Relaxed structures: Pm-3m Ca3SnO(100) on P42/mnm SnO2(100)

2 cells of Ca3SnO(100) on 3 of SnO2(100), with [001] along [010]; the film is strained by +0.0% and −1.2% in the plane and +0.6% along its normal. The learned potential PET-MAD placed the film on the substrate, for up to three pairs of terminations. DFT then relaxed up to 6 Å on each side of the interface, with the rest of the substrate held and the rest of the film rigid, and the same atoms of each slab alone.

The interface (30 Ca, 58 O and 34 Sn atoms), relaxed in r2SCAN+rVV10:
122
Lattice="0 4.7519 0 -9.6145 0 0 0 0 60.48" pbc="T T F"
O -6.41 1.725 7.816
O -3.206 1.725 7.816
O -0.001 1.725 7.816
Sn -8.013 2.321 8.85
Sn -4.808 2.321 8.85
Sn -1.603 2.321 8.85
O -6.41 3.425 9.709
O -3.205 3.425 9.709
O 0 3.425 9.709
O -8.013 0.973 10.367
O -4.809 0.973 10.367
O -1.604 0.973 10.367
Sn -6.411 0.005 11.252
Sn -3.206 0.005 11.252
Sn -0.001 0.005 11.252
O -8.013 3.822 12.159
O -4.809 3.822 12.159
O -1.604 3.822 12.159
O -6.41 1.451 12.711
O -3.205 1.451 12.711
O 0 1.451 12.711
Sn -8.012 2.376 13.624
Sn -4.807 2.376 13.624
Sn -1.602 2.376 13.624
O -6.41 3.3 14.547
O -3.205 3.3 14.547
O 0 3.3 14.547
O -8.012 0.923 15.076
O -4.807 0.923 15.076
O -1.602 0.923 15.076
Sn -6.41 0 16
Sn -3.205 0 16
Sn 0 0 16
O -8.012 3.828 16.923
O -4.807 3.828 16.923
O -1.602 3.828 16.923
O -6.41 1.452 17.452
O -3.205 1.452 17.452
O 0 1.452 17.452
Sn -8.012 2.376 18.375
Sn -4.807 2.376 18.375
Sn -1.602 2.376 18.375
O -6.41 3.3 19.299
O -3.205 3.3 19.299
O 0 3.3 19.299
O -8.012 0.923 19.828
O -4.807 0.923 19.828
O -1.602 0.923 19.828
Sn -6.41 0 20.752
Sn -3.205 0 20.752
Sn 0 0 20.752
O -8.014 3.834 21.695
O -4.806 3.836 21.694
O -1.602 3.835 21.688
O -6.421 1.442 22.23
O -3.204 1.436 22.231
O -9.604 1.422 22.26
Sn -8.005 2.389 23.145
Sn -4.816 2.371 23.121
Sn -1.601 2.374 23.11
O -6.402 3.335 24.076
O -3.196 3.302 24.073
O -0.016 3.328 24.074
O -4.821 1.026 24.663
O -1.616 1.049 24.698
O -7.984 1.066 24.738
Sn -9.607 0.018 25.483
Sn -3.23 4.701 25.501
Sn -6.392 4.692 25.575
O -8.049 4.005 26.576
O -4.778 4.191 26.708
O -1.564 4.241 26.756
Ca -2.07 1.048 28.501
Ca -9.046 3.539 28.53
O -9.6 1.261 28.742
Ca -9.407 1.209 30.936
Ca -4.955 1.207 30.925
Sn -2.415 3.561 30.946
Sn -7.172 3.584 31.272
Ca -2.386 1.205 33.318
O -4.777 1.206 33.414
Ca -4.758 3.583 33.398
Ca -0.019 3.582 33.412
O -9.608 1.206 33.461
Ca -7.19 1.207 33.488
Ca -9.596 1.206 35.821
Ca -4.789 1.206 35.821
Sn -7.192 3.582 35.821
Sn -2.385 3.582 35.821
O -9.596 1.206 38.24
Ca -7.192 1.206 38.24
O -4.789 1.206 38.24
Ca -2.385 1.206 38.24
Ca -9.596 3.582 38.24
Ca -4.789 3.582 38.24
Ca -9.596 1.206 40.659
Ca -4.789 1.206 40.659
Sn -7.192 3.582 40.659
Sn -2.385 3.582 40.659
O -9.596 1.206 43.078
Ca -7.192 1.206 43.078
O -4.789 1.206 43.078
Ca -2.385 1.206 43.078
Ca -9.596 3.582 43.078
Ca -4.789 3.582 43.078
Ca -9.596 1.206 45.498
Ca -4.789 1.206 45.498
Sn -7.192 3.582 45.498
Sn -2.385 3.582 45.498
Ca -2.387 1.207 47.809
O -9.58 1.205 47.941
O -4.813 1.206 47.865
Ca -9.583 3.582 47.933
Ca -4.804 3.583 47.894
Ca -7.193 1.208 48.014
Sn -2.373 3.581 50.13
Ca -4.534 1.205 50.308
Ca -0.235 1.204 50.367
Sn -7.193 3.585 50.462
Ca -6.967 1.21 52.564
O -4.855 1.208 52.604
Ca -4.313 3.58 52.593

The strained slab of Pm-3m Ca3SnO(100) alone (30 Ca, 10 O and 10 Sn atoms), relaxed in r2SCAN+rVV10:
50
Lattice="0 4.7519 0 -9.6145 0 0 0 0 38.4" pbc="T T F"
O -0.035 1.215 7.274
Ca -9.119 3.592 7.301
Ca -2.145 1.216 7.369
Sn -2.405 3.592 9.434
Ca -5.04 1.215 9.509
Ca -9.324 1.215 9.558
Sn -7.162 3.591 9.744
O -4.772 1.215 11.941
Ca -2.384 1.215 11.855
Ca -4.784 3.591 11.938
O -9.609 1.215 11.99
Ca -9.594 3.591 11.968
Ca -7.183 1.215 12.051
Ca -9.591 1.215 14.362
Ca -4.784 1.215 14.362
Sn -7.188 3.591 14.362
Sn -2.38 3.591 14.362
O -9.591 1.215 16.781
Ca -7.188 1.215 16.781
O -4.784 1.215 16.781
Ca -2.38 1.215 16.781
Ca -9.591 3.591 16.781
Ca -4.784 3.591 16.781
Ca -9.591 1.215 19.2
Ca -4.784 1.215 19.2
Sn -7.188 3.591 19.2
Sn -2.38 3.591 19.2
O -9.591 1.215 21.619
Ca -7.188 1.215 21.619
O -4.784 1.215 21.619
Ca -2.38 1.215 21.619
Ca -9.591 3.591 21.619
Ca -4.784 3.591 21.619
Ca -9.591 1.215 24.038
Ca -4.784 1.215 24.038
Sn -7.188 3.591 24.038
Sn -2.38 3.591 24.038
O -4.808 1.214 26.406
Ca -2.382 1.216 26.35
Ca -4.8 3.592 26.435
O -9.576 1.214 26.482
Ca -9.578 3.591 26.474
Ca -7.189 1.217 26.555
Sn -2.369 3.589 28.671
Ca -4.53 1.214 28.849
Ca -0.23 1.213 28.908
Sn -7.188 3.594 29.003
Ca -6.962 1.219 31.105
O -4.85 1.217 31.145
Ca -4.308 3.589 31.134
